Relaxed surfaces of Pd29Se4 (P-42m)

Miller indices refer to the conventional cell with roughly a = 5.5 Å, c = 17.5 Å. A slab's termination, or an adsorbate's site, needn't be the most stable one. Unless it was free, the lattice is the bulk crystal's, which may come from another functional.

A (100) slab (58 Pd and 8 Se atoms, net moment 13.6 μB), relaxed in r2SCAN+rVV10 with the first 25 atoms held:
66
Lattice="5.5416 0 0 0 17.4278 0 0 0 28.2114" pbc="T T F"
Se 4.082 7.354 12.611
Se 1.459 10.074 12.611
Pd 1.389 0.019 12.682
Pd 1.379 3.824 12.691
Pd 4.174 3.896 12.703
Pd 1.367 13.532 12.703
Pd 4.163 13.604 12.691
Pd 4.153 17.409 12.682
Pd 0 1.912 14.07
Pd 2.771 1.919 14.07
Pd 0 5.89 14.07
Pd 2.771 5.864 14.07
Pd 0 8.714 14.07
Pd 0 11.537 14.07
Pd 2.771 11.564 14.07
Pd 0 15.516 14.07
Pd 2.771 15.509 14.07
Pd 4.163 3.824 15.449
Pd 1.367 3.896 15.438
Pd 4.174 13.532 15.438
Pd 1.379 13.604 15.449
Pd 4.153 0.019 15.459
Se 1.459 7.354 15.53
Se 4.082 10.074 15.53
Pd 1.389 17.409 15.459
Pd 1.387 0.001 7.369
Pd 4.155 -0.001 7.369
Pd 2.76 1.982 8.61
Pd 5.53 1.979 8.608
Pd 0.011 15.448 8.608
Pd 2.782 15.445 8.61
Pd 4.137 3.877 9.931
Pd 1.404 13.551 9.931
Pd 1.388 0 9.995
Pd 4.154 0 9.995
Pd 1.354 3.878 9.966
Pd 4.188 13.549 9.966
Pd 2.776 1.944 11.344
Pd 5.527 1.933 11.344
Pd 2.717 5.781 11.288
Pd 5.525 5.826 11.298
Pd 0.016 11.602 11.298
Pd 2.825 11.647 11.288
Pd 0.015 15.495 11.344
Pd 2.765 15.484 11.344
Pd 0.01 1.873 16.834
Pd 2.765 1.885 16.828
Pd 2.82 5.782 16.818
Pd 0.01 5.865 16.823
Pd 2.722 11.646 16.818
Pd 5.532 11.563 16.823
Pd 2.776 15.543 16.828
Pd 5.532 15.555 16.834
Pd 1.389 3.778 18.151
Pd 4.171 3.831 18.174
Pd 1.371 13.596 18.174
Pd 4.153 13.65 18.151
Se 4.177 7.308 18.292
Se 1.365 10.12 18.292
Pd 2.75 5.773 19.526
Pd 2.792 11.655 19.526
Pd 5.527 5.729 19.561
Pd 0.015 11.699 19.561
Pd 0 8.714 19.903
Se 1.373 6.984 21.038
Se 4.169 10.444 21.038
